Relaxed structures from a DFT study of these cases:
- Cu in place of one Ni atom in the top plane of the ferromagnetic Ni(111) surface
- Cu in place of one Ni atom 2.0 Å below the ferromagnetic Ni(111) surface
- Cu in place of one Ni atom 4.0 Å below the ferromagnetic Ni(111) surface

They can include metastable forms, forms that only their symmetry keeps from distorting, and reference structures, such as a clean host or a free molecule. Many lattices were held, and may come from another functional. Learned potentials proposed many of the starting structures, and made any amorphous part.

A slab (1 Cu and 53 Ni atoms, net moment 31.2 μB), relaxed in rev-vdW-DF2 with the first 18 atoms held:
54
Lattice="7.4071 0 0 -3.7035 6.4147 0 0 0 23.6" pbc="T T F"
Ni 0 1.425 5.5
Ni 2.469 1.425 5.5
Ni 4.938 1.425 5.5
Ni -1.234 3.564 5.5
Ni 1.234 3.564 5.5
Ni 3.703 3.564 5.5
Ni -2.469 5.702 5.5
Ni 0 5.702 5.5
Ni 2.469 5.702 5.5
Ni 1.234 0.713 7.516
Ni 3.704 0.713 7.516
Ni 6.172 0.713 7.516
Ni 0 2.851 7.516
Ni 2.469 2.851 7.516
Ni 4.938 2.851 7.516
Ni -1.234 4.989 7.516
Ni 1.234 4.989 7.516
Ni 3.704 4.989 7.516
Ni 0 0.001 9.532
Ni 2.469 0 9.531
Ni 4.938 0.001 9.532
Ni -1.235 2.138 9.534
Ni 1.234 2.138 9.532
Ni 3.704 2.138 9.532
Ni -2.468 4.276 9.532
Ni -0.001 4.276 9.532
Ni 2.469 4.276 9.535
Ni -0.001 1.426 11.557
Ni 2.469 1.425 11.552
Ni 4.938 1.426 11.557
Ni -1.235 3.563 11.558
Ni 1.233 3.563 11.552
Ni 3.704 3.563 11.552
Ni -2.469 5.702 11.552
Ni 0 5.702 11.552
Ni 2.469 5.703 11.552
Ni 1.233 0.714 13.573
Ni 3.704 0.713 13.573
Ni 6.172 0.717 13.58
Ni -0.004 2.849 13.58
Ni 4.941 2.849 13.58
Ni 2.469 2.853 13.568
Ni -1.235 4.988 13.574
Ni 1.235 4.988 13.568
Ni 3.702 4.988 13.568
Ni 2.469 0 15.573
Ni 1.251 2.136 15.567
Ni 3.687 2.136 15.567
Ni -2.475 4.291 15.567
Ni 0.006 4.291 15.568
Ni 2.469 4.276 15.566
Ni -3.694 6.402 15.567
Ni 1.225 6.402 15.567
Cu -1.234 2.138 15.68

A slab (1 Cu and 53 Ni atoms, net moment 31.2 μB), relaxed in rev-vdW-DF2 with the first 18 atoms held:
54
Lattice="7.4071 0 0 -3.7035 6.4147 0 0 0 23.6" pbc="T T F"
Ni 0 1.425 5.5
Ni 2.469 1.425 5.5
Ni 4.938 1.425 5.5
Ni -1.234 3.564 5.5
Ni 1.234 3.564 5.5
Ni 3.703 3.564 5.5
Ni -2.469 5.702 5.5
Ni 0 5.702 5.5
Ni 2.469 5.702 5.5
Ni 1.234 0.713 7.516
Ni 3.704 0.713 7.516
Ni 6.172 0.713 7.516
Ni 0 2.851 7.516
Ni 2.469 2.851 7.516
Ni 4.938 2.851 7.516
Ni -1.234 4.989 7.516
Ni 1.234 4.989 7.516
Ni 3.704 4.989 7.516
Ni 0 0 9.531
Ni 2.469 0 9.533
Ni 4.937 0 9.53
Ni -1.235 2.139 9.53
Ni 1.236 2.139 9.528
Ni 3.702 2.139 9.528
Ni -2.469 4.276 9.533
Ni 0 4.277 9.533
Ni 2.469 4.275 9.528
Ni 0.007 1.43 11.536
Ni 2.469 1.426 11.549
Ni 4.93 1.43 11.536
Ni 1.235 3.564 11.548
Ni 3.703 3.563 11.549
Ni 2.469 5.693 11.536
Ni -1.235 3.562 11.553
Ni -2.471 5.703 11.553
Ni 0.002 5.703 11.552
Ni 1.242 0.713 13.57
Ni 3.696 0.713 13.57
Cu 6.173 0.712 13.557
Ni 0.003 2.858 13.57
Ni 2.469 2.851 13.563
Ni 4.934 2.858 13.57
Ni -1.235 4.989 13.569
Ni 1.23 4.983 13.57
Ni 3.707 4.983 13.57
Ni 2.469 0 15.565
Ni -1.235 2.145 15.575
Ni 1.232 2.138 15.558
Ni 3.705 2.138 15.558
Ni -2.469 4.276 15.565
Ni 0 4.277 15.565
Ni 2.469 4.279 15.558
Ni -3.699 6.412 15.575
Ni 1.229 6.412 15.575

A slab (1 Cu and 53 Ni atoms, net moment 31.2 μB), relaxed in rev-vdW-DF2 with the first 18 atoms held:
54
Lattice="7.4071 0 0 -3.7035 6.4147 0 0 0 23.6" pbc="T T F"
Ni 0 1.425 5.5
Ni 2.469 1.425 5.5
Ni 4.938 1.425 5.5
Ni -1.234 3.564 5.5
Ni 1.234 3.564 5.5
Ni 3.703 3.564 5.5
Ni -2.469 5.702 5.5
Ni 0 5.702 5.5
Ni 2.469 5.702 5.5
Ni 1.234 0.713 7.516
Ni 3.704 0.713 7.516
Ni 6.172 0.713 7.516
Ni 0 2.851 7.516
Ni 2.469 2.851 7.516
Ni 4.938 2.851 7.516
Ni -1.234 4.989 7.516
Ni 1.234 4.989 7.516
Ni 3.704 4.989 7.516
Ni 2.47 0.001 9.537
Ni 7.406 0.001 9.537
Ni -1.228 2.142 9.525
Ni 1.234 2.139 9.534
Ni 3.697 2.142 9.525
Ni 0.001 4.276 9.534
Ni 2.468 4.276 9.534
Ni 4.938 4.275 9.537
Ni 1.234 6.408 9.525
Ni 0.009 1.425 11.56
Ni 2.46 1.425 11.559
Cu 4.938 1.425 11.559
Ni -1.231 3.572 11.559
Ni 1.234 3.564 11.558
Ni 3.699 3.572 11.559
Ni -2.469 5.702 11.56
Ni -0.005 5.694 11.56
Ni 2.473 5.694 11.56
Ni 1.234 0.711 13.582
Ni 3.698 0.71 13.596
Ni 6.176 0.71 13.597
Ni -0.003 2.85 13.577
Ni 2.47 2.85 13.577
Ni 4.937 2.856 13.596
Ni -1.237 4.99 13.582
Ni 1.234 4.991 13.577
Ni 3.704 4.99 13.582
Ni -1.234 2.139 15.584
Ni 1.234 2.139 15.575
Ni 3.702 2.139 15.584
Ni -2.469 4.281 15.586
Ni 0 4.276 15.575
Ni 2.468 4.276 15.575
Ni -3.7 6.413 15.586
Ni -1.239 6.412 15.586
Ni 1.234 6.414 15.584
